Relaxed point defects in SiGeAg2Li2Zn2O8 (P-4)

Each is one defect in a periodic cell, named by the atoms that it adds and removes. Nearby atoms may have rearranged, and its site needn't be the most stable one. Unless it was free, the lattice is the bulk crystal's, which may come from another functional.

Ge in place of one O atom (Ag8Ge5Li8O31Si4Zn8, charge +3, atomic moments summing to 0.8 μB), loosely relaxed in r2SCAN:
64
Lattice="-9.7579 0 0 0 -9.7579 0 -4.8789 -4.8789 7.9245" pbc="T T T"
Si -9.671 -4.848 0.033
Si -9.692 -0.057 0.046
Si -4.918 -0.107 0.007
Ag -7.382 -7.283 0.129
Si -4.87 -4.898 0.098
Ag -7.193 -2.395 0.134
Li -4.621 -7.421 0.508
O -3.67 -9.017 0.664
O -3.898 -3.902 0.924
O -0.9 -1.016 0.941
O -8.794 -8.859 1.023
O -0.863 -5.744 1.015
O -8.727 -3.905 0.975
O -5.818 -0.85 1.142
O -5.724 -5.836 1.251
Zn -2.352 -4.722 1.777
Zn -2.4 -9.899 1.878
Zn -7.29 -9.645 2.043
Li -9.709 -7.355 1.98
Li -4.886 -2.491 2.005
Li -9.712 -2.422 1.983
Zn -7.438 -4.802 2.109
O -3.313 -6.435 2.421
O -11.191 -8.458 2.846
O -3.445 -11.224 2.868
O -6.257 -7.988 2.949
O -11.193 -3.457 2.908
O -8.232 -11.133 2.963
Ge -5.07 -6.494 3.002
O -8.367 -6.3 2.98
O -6.319 -3.497 3.051
Ge -2.415 -7.344 3.755
Ag -4.995 -9.883 3.875
Ge -2.518 -2.515 3.949
Ge -7.302 -12.173 4.059
Ag -9.763 -9.812 4.061
Ag -9.807 -4.863 4.063
Ge -7.365 -7.071 4.255
O -3.97 -7.887 4.443
Ag -5.563 -5.055 4.837
O -11.279 -11.279 5.04
O -11.313 -6.451 4.99
O -3.546 -3.531 4.988
O -8.315 -8.332 5.097
O -8.322 -3.399 5.145
O -6.302 -11.216 5.178
Zn -9.844 -12.226 5.894
Zn -4.78 -12.158 6.013
Li -7.248 -9.732 6.038
Zn -9.932 -7.51 5.966
Li -12.202 -4.883 5.989
Li -12.095 -9.996 6.135
Zn -4.683 -7.364 6.176
Li -7.671 -4.6 6.524
O -5.721 -13.795 6.902
O -9.086 -6.006 6.877
O -13.646 -10.692 6.986
O -5.705 -8.778 6.964
O -13.604 -5.857 7.005
O -10.677 -13.604 7.123
O -10.774 -8.962 7.057
O -8.946 -10.91 7.161
Ag -7.313 -7.236 7.712
Ag -6.991 -12.096 7.814

Ge in place of one O atom (Ag8Ge5Li8O31Si4Zn8, charge -1, atomic moments summing to 0.7 μB), loosely relaxed in r2SCAN:
64
Lattice="-9.7579 0 0 0 -9.7579 0 -4.8789 -4.8789 7.9245" pbc="T T T"
Si -4.999 -0.088 0.042
Si -9.701 -9.791 0.117
Ag -7.395 -7.34 0.126
Ag -2.475 -7.115 0.107
O -3.833 -8.95 0.788
O -5.763 -5.734 0.943
O -0.891 -5.711 0.922
O -8.735 -3.924 0.898
O -3.835 -3.878 0.886
O -0.93 -1.025 0.984
O -5.833 -0.983 1.107
O -8.772 -8.954 1.156
Li -9.809 -7.38 1.744
Li -4.872 -7.332 1.821
Zn -2.353 -4.77 1.848
Zn -2.441 -9.873 1.872
Zn -7.293 -4.872 1.895
Li -9.716 -2.517 1.924
Zn -7.343 -9.919 2.037
Li -4.856 -2.479 1.962
O -8.348 -6.443 2.491
O -3.296 -6.349 2.636
O -11.212 -8.374 2.706
O -6.309 -8.398 2.686
O -8.294 -11.359 2.945
O -3.419 -11.232 2.902
O -11.144 -3.486 2.961
O -6.3 -3.541 2.971
Ge -7.365 -7.36 3.715
Ag -9.878 -9.902 3.85
Ge -2.372 -7.334 3.804
Ag -4.699 -5.129 3.946
Ag -9.447 -4.964 3.945
Ag -4.911 -9.704 3.978
Ge -12.19 -2.477 3.983
Ge -7.299 -2.552 4.067
O -8.405 -8.456 4.751
O -3.283 -8.35 4.946
O -11.139 -6.321 4.867
O -3.449 -3.469 5.038
O -6.256 -11.284 5.075
O -11.24 -11.238 5.097
O -8.407 -3.335 5.219
Ge -6.57 -5.886 5.325
Zn -9.722 -7.4 5.799
Li -7.29 -9.75 5.881
Zn -4.681 -7.262 5.851
Li -12.146 -9.762 5.993
Li -12.18 -4.903 5.985
Zn -4.832 -12.256 6.06
Zn -9.867 -12.167 6.126
Li -7.697 -4.385 6.721
O -5.682 -8.81 6.834
O -13.642 -10.724 6.931
O -8.825 -10.668 6.914
O -10.638 -8.78 6.908
O -9.1 -5.958 6.956
O -10.777 -13.691 7.064
O -13.599 -5.783 7.067
O -5.726 -13.541 7.256
Ag -7.254 -7.264 7.558
Ag -12.121 -7.322 7.84
Si -14.557 -9.728 7.855
Si -9.706 -9.695 7.894

Ge in place of one Li atom (Ag8Ge5Li7O32Si4Zn8, charge +3), loosely relaxed in r2SCAN:
64
Lattice="-9.7579 0 0 0 -9.7579 0 -4.8789 -4.8789 7.9245" pbc="T T T"
Si -4.888 -4.873 0.001
Si -4.866 -0.002 0
O -3.92 -3.934 0.932
O -5.833 -0.944 0.929
O -3.93 -8.848 1.001
O -8.964 -8.658 1.025
O -0.794 -5.979 1.019
O -5.823 -5.79 0.999
O -8.783 -4.023 1.015
O -0.971 -0.862 1.013
Zn -7.228 -9.825 1.943
Zn -2.515 -9.834 1.871
Ge -9.758 -7.318 1.924
Li -4.872 -7.319 1.893
Zn -7.241 -4.816 1.877
Zn -2.526 -4.809 1.948
Li -9.756 -2.44 1.901
Li -4.874 -2.439 1.907
O -8.29 -11.184 2.821
O -6.383 -8.306 2.804
O -11.05 -8.151 2.831
O -8.464 -6.485 2.829
O -3.373 -6.329 2.808
O -11.223 -3.451 2.824
O -3.442 -11.184 2.906
O -6.319 -3.454 2.901
Ge -7.315 -12.178 3.939
Ge -2.446 -2.462 3.942
Ag -4.899 -9.727 3.977
Ge -7.318 -7.414 3.995
Ge -12.197 -7.226 3.995
Ag -4.859 -4.906 3.974
Ag -9.721 -9.869 4.102
Ag -9.796 -4.771 4.109
O -11.205 -11.24 5.031
O -6.323 -11.187 5.03
O -3.424 -8.27 5.016
O -6.331 -6.368 5.01
O -3.433 -3.454 5.036
O -8.314 -3.397 5.031
O -8.365 -8.332 5.061
O -11.152 -6.305 5.061
Zn -4.879 -12.199 5.904
Zn -9.758 -12.195 5.996
Li -12.165 -9.76 5.964
Li -7.321 -9.787 6.044
Li -12.187 -4.851 6.049
Li -7.342 -4.876 5.961
Zn -9.758 -7.316 6.094
Zn -4.876 -7.314 6.05
O -5.834 -13.628 6.947
O -13.682 -10.764 6.942
O -10.658 -13.679 6.962
O -8.854 -10.707 6.958
O -5.778 -8.854 7.028
O -10.7 -8.813 6.956
O -13.735 -5.777 7.03
O -8.813 -5.816 6.952
Ag -12.081 -12.15 7.758
Ag -7.44 -12.244 7.75
Si -4.971 -14.603 7.91
Si -14.542 -9.789 7.906
Ag -12.215 -7.335 7.903
Ag -7.303 -7.304 7.882

Ge in place of one Li atom (Ag8Ge5Li7O32Si4Zn8, charge +2, atomic moments summing to 0.8 μB), loosely relaxed in r2SCAN:
64
Lattice="-9.7579 0 0 0 -9.7579 0 -4.8789 -4.8789 7.9245" pbc="T T T"
O -3.92 -3.948 0.936
O -5.836 -0.928 0.938
O -8.872 -8.768 0.994
O -3.931 -8.843 0.979
O -0.885 -5.879 0.997
O -5.824 -5.795 0.977
O -8.788 -3.997 0.989
O -0.969 -0.889 0.987
Zn -7.256 -9.803 1.938
Zn -2.499 -9.813 1.878
Ge -9.753 -7.32 1.945
Li -4.877 -7.317 1.896
Zn -7.255 -4.828 1.882
Zn -2.502 -4.832 1.937
Li -9.755 -2.443 1.908
Li -4.875 -2.439 1.901
O -8.294 -11.186 2.844
O -6.358 -8.311 2.843
O -3.405 -6.319 2.844
O -11.221 -3.454 2.843
O -3.433 -11.195 2.888
O -11.178 -8.254 2.85
O -8.343 -6.37 2.866
O -6.322 -3.44 2.886
Ge -7.319 -12.187 3.949
Ge -2.437 -2.452 3.948
Ag -9.73 -9.808 4.034
Ag -4.888 -9.752 3.958
Ge -7.29 -7.368 4.006
Ge -2.47 -7.263 4.001
Ag -4.873 -4.881 3.971
Ag -9.782 -4.818 4.049
O -11.189 -11.224 5.026
O -6.323 -11.202 5.04
O -3.448 -8.292 5.047
O -8.319 -3.41 5.037
O -3.43 -3.434 5.047
O -8.337 -8.311 5.063
O -11.177 -6.327 5.058
O -6.307 -6.347 5.053
Zn -4.88 -12.2 5.939
Zn -9.758 -12.195 5.994
Li -12.174 -9.767 5.982
Li -7.321 -9.779 6.029
Zn -4.877 -7.321 6.049
Li -12.188 -4.86 6.03
Li -7.335 -4.871 5.985
Zn -9.758 -7.317 6.061
O -5.811 -13.655 6.949
O -13.704 -10.744 6.949
O -8.844 -10.714 6.949
O -10.686 -8.815 6.945
O -8.83 -5.817 6.943
O -10.67 -13.674 6.951
O -5.793 -8.829 6.996
O -13.717 -5.811 6.994
Ag -12.124 -12.168 7.812
Ag -7.393 -12.224 7.814
Si -14.579 -9.763 7.903
Si -9.759 -9.759 7.914
Ag -12.193 -7.335 7.9
Ag -7.321 -7.305 7.889
Si -9.755 -4.875 7.915
Si -4.933 -4.881 7.9

Ge in place of one Ag atom (Ag7Ge5Li8O32Si4Zn8, charge +3), relaxed in r2SCAN:
64
Lattice="-9.7579 0 0 0 -9.7579 0 -4.8789 -4.8789 7.9245" pbc="T T T"
Ag -2.38 -7.357 0.012
Ag -7.386 -2.395 0.009
Si -4.883 -4.876 0.125
O -8.823 -8.846 0.876
O -5.839 -0.932 0.95
O -0.943 -0.909 0.873
O -3.923 -8.825 0.952
O -0.959 -5.805 0.957
O -8.806 -3.948 0.956
O -5.842 -5.787 1.097
O -3.927 -3.97 1.103
Zn -2.447 -9.799 1.732
Zn -7.316 -9.719 1.73
Li -9.695 -7.28 1.753
Li -9.819 -2.47 1.757
Li -4.855 -7.361 1.962
Zn -7.365 -4.851 1.957
Zn -2.399 -4.904 1.961
Li -4.903 -2.394 1.966
O -8.364 -6.36 2.825
O -11.161 -3.389 2.823
O -3.38 -11.089 2.864
O -6.388 -8.421 2.856
O -3.262 -6.467 2.875
O -6.504 -3.288 2.873
O -8.553 -10.865 3.134
O -10.969 -8.654 3.14
Ge -12.117 -12.107 3.863
Ge -7.405 -7.405 3.859
Ag -9.766 -4.876 3.928
Ag -4.879 -4.874 3.946
Ge -9.758 -9.76 3.959
Ag -4.886 -9.754 4.004
Ge -7.412 -12.112 4.058
Ge -12.114 -7.404 4.057
O -10.866 -10.965 4.783
O -8.656 -8.548 4.783
O -6.468 -6.495 5.039
O -3.292 -3.259 5.047
O -6.368 -11.156 5.094
O -3.398 -8.359 5.098
O -11.096 -6.385 5.058
O -8.427 -3.376 5.06
Zn -4.855 -12.155 5.961
Zn -4.911 -7.356 5.961
Li -12.157 -4.854 5.953
Li -7.358 -4.902 5.954
Zn -9.72 -12.199 6.187
Li -7.284 -9.818 6.161
Li -12.234 -9.694 6.167
Zn -9.798 -7.312 6.187
O -5.792 -13.675 6.824
O -13.733 -5.833 6.821
O -10.691 -13.677 6.966
O -13.715 -10.71 6.962
O -8.852 -10.693 7.045
O -10.672 -8.814 7.048
O -5.813 -8.797 6.964
O -8.826 -5.835 6.968
Si -4.883 -4.876 7.796
Ag -12.16 -12.134 7.909
Si -4.884 -9.754 7.921
Ag -7.365 -7.383 7.912
Si -9.759 -4.877 7.921

Ge in place of one Ag atom (Ag7Ge5Li8O32Si4Zn8, charge +2, atomic moments summing to 0.8 μB), loosely relaxed in r2SCAN:
64
Lattice="-9.7579 0 0 0 -9.7579 0 -4.8789 -4.8789 7.9245" pbc="T T T"
Si -4.883 -4.878 0.033
Si -0.004 -4.877 0.002
Ag -2.455 -2.457 0.009
O -3.931 -8.824 0.947
O -5.836 -0.928 0.95
O -8.814 -8.85 0.966
O -5.84 -5.79 1.003
O -0.958 -5.806 0.963
O -3.927 -3.97 1.007
O -8.805 -3.949 0.961
O -0.952 -0.902 0.967
Zn -2.473 -9.759 1.822
Zn -7.293 -9.749 1.824
Li -9.718 -7.27 1.824
Li -9.792 -2.482 1.828
Li -4.873 -7.329 1.928
Zn -7.33 -4.855 1.918
Zn -2.434 -4.901 1.922
Li -4.888 -2.425 1.928
O -8.324 -6.322 2.829
O -11.197 -3.43 2.825
O -3.41 -11.144 2.86
O -6.355 -8.366 2.861
O -3.35 -6.388 2.893
O -6.415 -3.367 2.888
O -8.418 -10.997 3.077
O -11.11 -8.52 3.078
Ge -12.141 -12.143 3.884
Ge -9.761 -9.754 3.882
Ge -7.381 -7.368 3.887
Ag -9.763 -4.877 3.947
Ge -7.349 -12.163 4.039
Ag -4.883 -9.756 3.989
Ge -12.174 -7.353 4.041
Ag -4.882 -4.876 3.958
O -10.945 -11.048 4.807
O -8.573 -8.462 4.815
O -6.426 -6.439 5.047
O -3.335 -3.314 5.049
O -6.317 -11.204 5.097
O -3.448 -8.311 5.103
O -11.159 -6.343 5.066
O -8.363 -3.414 5.068
Zn -4.846 -12.188 6.006
Zn -4.919 -7.325 6.009
Li -12.186 -4.861 5.993
Li -7.333 -4.896 5.995
Zn -9.744 -12.208 6.089
Li -7.28 -9.807 6.094
Li -12.238 -9.706 6.096
Zn -9.778 -7.304 6.089
O -5.789 -13.676 6.921
O -13.735 -5.833 6.919
O -10.686 -13.674 6.956
O -13.709 -10.707 6.967
O -8.852 -10.702 6.964
O -10.671 -8.808 6.967
O -5.816 -8.804 6.969
O -8.836 -5.84 6.958
Ag -12.188 -12.18 7.916
Ag -7.299 -12.204 7.92
Ag -12.225 -7.306 7.916
Si -9.761 -4.878 7.914
Si -4.883 -4.876 7.893

Ge in place of one Zn atom (Ag8Ge5Li8O32Si4Zn7, charge +2), loosely relaxed in r2SCAN:
64
Lattice="-9.7579 0 0 0 -9.7579 0 -4.8789 -4.8789 7.9245" pbc="T T T"
Ag -7.423 -2.389 0.15
Ag -2.342 -2.494 0.157
O -3.899 -8.915 0.854
O -5.865 -5.723 0.857
O -8.831 -3.953 0.943
O -0.929 -0.93 0.94
O -8.785 -8.855 0.956
O -0.975 -5.786 0.957
O -3.891 -3.949 0.987
O -5.87 -0.934 0.983
Li -9.756 -7.319 1.844
Zn -2.438 -9.8 1.862
Li -4.875 -7.318 1.885
Zn -7.324 -4.839 1.87
Li -9.755 -2.44 1.93
Zn -7.346 -9.757 1.952
Zn -2.411 -4.884 1.953
Li -4.879 -2.439 1.977
O -11.215 -8.35 2.829
O -8.309 -6.285 2.836
O -8.296 -11.212 2.903
O -3.414 -11.173 2.885
O -6.372 -8.33 2.935
O -3.39 -6.302 2.942
O -6.351 -3.459 2.885
O -11.225 -3.421 2.899
Ag -9.816 -9.844 3.826
Ag -9.71 -4.786 3.833
Ge -2.438 -7.4 3.937
Ge -7.326 -7.241 3.937
Ge -12.208 -12.175 3.991
Ag -4.862 -9.757 3.985
Ag -4.902 -4.874 3.991
Ge -7.313 -2.459 3.993
O -6.308 -11.214 5.05
O -11.203 -11.202 5.092
O -3.401 -8.299 5.101
O -8.487 -8.145 5.058
O -11.024 -6.501 5.05
O -6.357 -6.341 5.094
O -8.315 -3.435 5.097
O -3.453 -3.42 5.052
Zn -9.761 -12.197 6.012
Zn -4.882 -12.196 6.014
Li -12.258 -9.812 6.017
Li -7.272 -9.8 6.008
Ge -9.756 -7.322 5.985
Zn -4.881 -7.32 6.018
Li -12.246 -4.835 6.009
Li -7.252 -4.828 6.015
O -10.685 -13.734 6.901
O -8.837 -10.661 6.903
O -5.807 -8.815 6.911
O -10.535 -8.62 6.921
O -8.985 -6.017 6.918
O -13.712 -5.821 6.907
O -5.797 -13.671 6.963
O -13.722 -10.723 6.963
Ag -12.197 -12.224 7.904
Ag -7.323 -12.172 7.901
Si -4.898 -9.762 7.899
Si -9.689 -9.722 7.915
Si -9.83 -4.916 7.911
Si -4.862 -4.876 7.898

Ge in place of one Zn atom (Ag8Ge5Li8O32Si4Zn7, charge +1, atomic moments summing to 0.6 μB), loosely relaxed in r2SCAN:
64
Lattice="-9.7579 0 0 0 -9.7579 0 -4.8789 -4.8789 7.9245" pbc="T T T"
Si -4.818 -4.855 0.001
Si -4.944 -0.027 0.003
Ag -2.365 -2.474 0.096
Ag -7.394 -2.405 0.084
O -3.911 -8.895 0.886
O -5.857 -5.742 0.882
O -8.823 -3.95 0.948
O -8.796 -8.848 0.957
O -0.963 -5.789 0.96
O -3.895 -3.957 0.991
O -5.87 -0.927 0.993
O -0.935 -0.928 0.951
Zn -2.444 -9.795 1.88
Li -9.758 -7.319 1.863
Li -4.883 -7.319 1.884
Zn -7.319 -4.841 1.88
Li -9.757 -2.44 1.923
Zn -7.353 -9.754 1.952
Zn -2.411 -4.885 1.953
Li -4.879 -2.442 1.963
O -11.221 -8.343 2.826
O -8.301 -6.291 2.829
O -8.305 -11.215 2.892
O -3.419 -11.19 2.882
O -6.353 -8.317 2.898
O -3.415 -6.319 2.898
O -6.342 -3.451 2.884
O -11.214 -3.425 2.891
Ag -9.789 -9.805 3.878
Ge -2.451 -7.383 3.931
Ge -7.315 -7.254 3.932
Ag -9.727 -4.825 3.88
Ge -12.2 -12.185 3.983
Ag -4.87 -9.749 3.957
Ag -4.885 -4.883 3.967
Ge -7.317 -2.452 3.984
O -6.308 -11.214 5.049
O -11.202 -11.207 5.086
O -3.414 -8.306 5.089
O -8.431 -8.186 5.061
O -11.087 -6.451 5.054
O -6.349 -6.331 5.085
O -8.313 -3.429 5.09
O -3.449 -3.419 5.056
Zn -9.76 -12.198 6.014
Zn -4.882 -12.196 6.011
Li -12.259 -9.809 6.003
Li -7.268 -9.804 6.021
Ge -9.761 -7.315 5.971
Zn -4.884 -7.318 6.005
Li -12.251 -4.835 6.021
Li -7.259 -4.831 6.007
O -10.688 -13.727 6.917
O -8.831 -10.673 6.92
O -5.801 -8.816 6.923
O -10.555 -8.655 6.936
O -8.958 -5.985 6.944
O -13.72 -5.821 6.919
O -5.801 -13.674 6.961
O -13.718 -10.721 6.961
Ag -12.196 -12.219 7.907
Ag -7.32 -12.182 7.916
Si -4.888 -9.761 7.907
Si -4.872 -4.876 7.907

Zn in place of one Li atom (Ag16Ge8Li15O64Si8Zn17, charge +1), relaxed in r2SCAN:
128
Lattice="0 9.7579 -7.9245 9.7579 0 -7.9245 -9.7579 0 -7.9245" pbc="T T T"
O 1.46 8.325 -20.909
Ag 0.008 9.7 -19.745
O 1.428 6.337 -18.723
O -1.444 8.283 -18.708
O 3.442 8.299 -18.728
Zn -0.001 2.438 -17.805
Li -2.445 4.878 -17.771
Li 2.446 4.877 -17.777
Zn -4.88 7.317 -17.759
Zn -0.004 7.305 -17.751
Zn 4.878 7.318 -17.763
Li -2.44 9.75 -17.752
Li 2.438 9.75 -17.751
Li -7.313 9.756 -17.77
O 0.922 3.899 -16.807
O -0.922 5.81 -16.797
O 3.959 5.834 -16.817
O -3.963 8.801 -16.82
O 0.912 8.79 -16.814
O 5.797 8.802 -16.818
Si 0.019 4.873 -15.855
Ag 2.443 7.32 -15.859
Si -4.875 9.755 -15.853
Si 4.876 9.756 -15.852
Ag -2.441 7.328 -15.847
Si -0.003 9.752 -15.849
O 0.937 0.943 -14.872
O -0.94 3.934 -14.872
O 3.921 3.964 -14.879
O -3.921 5.797 -14.893
O 0.958 5.777 -14.871
O 5.834 5.796 -14.886
O -5.839 8.838 -14.893
O -0.959 8.837 -14.882
O 3.922 8.84 -14.885
O 8.798 8.858 -14.871
Zn -0.002 2.439 -13.936
Zn -2.465 4.905 -13.926
Zn 2.465 4.901 -13.948
Li -4.879 7.317 -13.94
Li 0.001 7.321 -13.937
Li 4.879 7.318 -13.935
Zn -7.295 9.729 -13.928
Zn 7.291 9.734 -13.947
Zn -2.439 9.757 -13.94
Zn 2.437 9.755 -13.945
O -1.442 1.449 -12.978
O 3.403 1.439 -12.998
O -3.407 3.438 -12.996
O 1.438 3.429 -12.978
O 6.336 3.445 -12.984
O -6.343 6.312 -12.978
O -1.462 6.309 -12.984
O 3.42 6.308 -12.965
O 8.292 6.314 -12.98
O -3.418 8.322 -12.977
O 1.462 8.321 -12.979
O 6.335 8.327 -12.964
Ge 2.442 2.417 -11.877
Ge -2.445 2.461 -11.875
Ag -4.88 4.884 -11.885
Ag 4.891 4.878 -11.896
Ge -7.322 7.315 -11.887
Ge -2.438 7.32 -11.887
Ge 2.442 7.324 -11.884
Ge 7.314 7.31 -11.884
Ag -4.88 9.755 -11.885
Ag -0.009 4.936 -11.818
O -3.43 1.454 -10.809
O 1.414 1.452 -10.807
O 6.302 1.464 -10.805
O -6.303 3.413 -10.806
O -1.416 3.426 -10.807
O 3.428 3.424 -10.812
O 8.317 3.419 -10.8
O -3.443 6.338 -10.801
O 6.311 6.336 -10.792
O 1.443 6.352 -10.783
O -1.428 8.299 -10.8
O 3.446 8.299 -10.793
Li 7.311 -0.001 -9.853
Zn -4.871 2.438 -9.841
Zn -0.001 2.438 -9.803
Zn 4.868 2.438 -9.843
Li -2.438 4.886 -9.825
Li 2.44 4.885 -9.828
Zn 0.003 7.33 -9.827
O -5.79 0.951 -8.902
O -0.919 0.951 -8.893
O 3.96 0.96 -8.891
O 8.833 0.977 -8.883
O -3.962 3.919 -8.892
O 0.917 3.927 -8.894
O 5.787 3.926 -8.903
O -0.914 5.845 -8.889
O 3.96 5.834 -8.895
O 0.92 8.825 -8.872
Ag 7.26 2.425 -8.005
Ag -7.264 2.451 -8.001
Si 9.736 0.003 -7.931
Ag -2.438 2.438 -7.917
Ag 2.435 2.44 -7.916
Si -4.878 4.88 -7.928
Si 0.001 4.883 -7.924
Si 4.873 4.879 -7.929
Ag -2.446 7.316 -7.935
Ag 2.438 7.307 -7.922
O -3.924 0.914 -6.96
O 0.954 0.912 -6.962
O 5.836 0.913 -6.954
O -0.956 3.964 -6.963
O 3.923 3.963 -6.96
O 0.958 5.797 -6.957
Li -4.872 2.44 -6.021
Li 0 2.438 -6.017
Li 4.872 2.437 -6.02
Zn -2.44 4.878 -6.021
Zn 2.437 4.876 -6.015
Li -0.002 7.313 -6.013
O -1.463 1.435 -5.055
O 3.418 1.431 -5.06
O 1.46 3.441 -5.053
Ag 0.001 0.003 -3.977
Ag 4.865 0.001 -3.972
Ge -2.446 2.44 -3.969
Ge 2.444 2.436 -3.968
Ag -0.002 4.877 -3.978
O 1.44 1.458 -2.873

Zn in place of one Ag atom (Ag15Ge8Li16O64Si8Zn17, charge +1), relaxed in r2SCAN:
128
Lattice="0 9.7579 -7.9245 9.7579 0 -7.9245 -9.7579 0 -7.9245" pbc="T T T"
O 1.327 8.513 -20.705
Ge -2.378 7.37 -19.854
Ge 2.387 7.379 -19.765
Zn 0.001 9.756 -19.811
O -1.242 8.429 -18.916
O 1.407 6.351 -18.708
O 3.432 8.32 -18.689
Zn 0.005 2.441 -17.767
Li -2.429 4.887 -17.761
Li 2.447 4.881 -17.768
Zn -4.854 7.327 -17.774
Zn 4.877 7.313 -17.758
Li -7.313 9.757 -17.768
Li 7.315 9.757 -17.768
Zn -0.014 7.311 -17.72
Li 2.445 9.75 -17.73
O 0.917 3.928 -16.821
O -0.923 5.842 -16.802
O 3.962 5.836 -16.813
O -3.947 8.801 -16.803
O 0.909 8.807 -16.824
O 5.792 8.802 -16.819
Si 0.003 4.876 -15.846
Ag -2.45 7.312 -15.815
Ag 2.442 7.316 -15.83
Si 0 9.757 -15.839
Si 4.876 9.754 -15.849
O 0.95 0.908 -14.872
O -0.956 3.946 -14.892
O 3.921 3.961 -14.882
O -3.921 5.775 -14.863
O 0.956 5.79 -14.876
O 5.837 5.795 -14.881
O -5.843 8.833 -14.894
O -0.959 8.839 -14.88
O 3.928 8.84 -14.875
O 8.808 8.849 -14.871
Li 0.009 2.445 -13.966
Zn -7.312 9.741 -13.977
Zn -2.43 4.853 -13.922
Zn 2.444 4.876 -13.937
Li -4.888 7.327 -13.934
Li 0 7.313 -13.926
Li 4.882 7.311 -13.927
Zn 2.441 9.752 -13.928
O 3.405 1.405 -12.987
O -3.328 3.338 -12.998
O 1.437 3.43 -13.006
O -1.466 6.299 -12.976
O 8.32 6.326 -13.008
O -6.432 6.418 -12.998
O -3.423 8.321 -12.982
O 1.47 8.313 -12.971
O 6.351 8.351 -12.985
O 6.322 3.473 -12.94
O 3.434 6.283 -12.94
O -1.328 1.24 -12.777
Ag -4.879 4.879 -11.962
Ag -4.878 0.01 -11.887
Ge -7.31 2.445 -11.893
Ge 2.379 2.385 -11.929
Ge 7.312 2.446 -11.876
Ag 0.01 4.88 -11.89
Ag 9.749 4.878 -11.89
Ge -2.447 7.311 -11.893
Ge 2.447 7.311 -11.876
Ag -4.878 9.75 -11.888
Ge -2.387 2.378 -11.841
Ag 4.879 4.879 -11.815
O 1.242 1.326 -10.992
O -3.43 1.437 -10.761
O 6.302 1.464 -10.794
O 3.339 3.326 -10.773
O -6.283 3.434 -10.83
O -1.405 3.404 -10.786
O 8.323 3.421 -10.788
O -3.473 6.321 -10.828
O 1.437 6.336 -10.786
O 6.421 6.431 -10.771
O -1.444 8.287 -10.799
O 3.458 8.293 -10.795
Li -2.444 0.007 -9.804
Zn -4.877 2.443 -9.833
Zn 0.014 2.445 -9.795
Zn 4.855 2.429 -9.85
Li -2.445 4.874 -9.843
Li 2.43 4.868 -9.836
Zn -0.005 7.316 -9.842
O -0.909 0.95 -8.898
O -5.792 0.955 -8.894
O 3.947 0.955 -8.879
O 8.84 0.959 -8.891
O -3.962 3.921 -8.889
O 0.924 3.914 -8.877
O 5.776 3.92 -8.91
O -0.917 5.829 -8.896
O 3.982 5.836 -8.909
O 0.917 8.799 -8.891
Ag 7.312 2.449 -7.957
Ag 2.444 7.307 -7.958
Si -4.876 0.002 -7.924
Ag -7.316 2.442 -7.942
Ag -2.443 2.441 -7.905
Ag 2.449 2.444 -7.891
Si -4.879 4.878 -7.923
Si -0.003 4.88 -7.921
Si 4.879 4.878 -7.924
Ag -2.442 7.315 -7.942
O 0.959 0.916 -6.955
O 5.843 0.922 -6.969
O -0.956 3.965 -6.951
O 0.957 5.809 -6.968
O -3.928 0.916 -6.95
O 3.921 3.98 -6.939
Zn 7.312 0.013 -6.05
Zn -2.442 0.002 -6.004
Li -4.882 2.445 -6.003
Li 0.001 2.442 -6.002
Li 4.889 2.429 -6.01
Zn -2.444 4.879 -6.013
Zn 2.43 4.901 -5.997
Li -0.005 7.313 -6.04
O 3.421 1.435 -5.058
O 1.465 3.456 -5.05
O -1.471 1.443 -5.048
Ag 0 0.001 -3.964
O 1.446 1.469 -2.872
Si 0 -0.001 -0.007
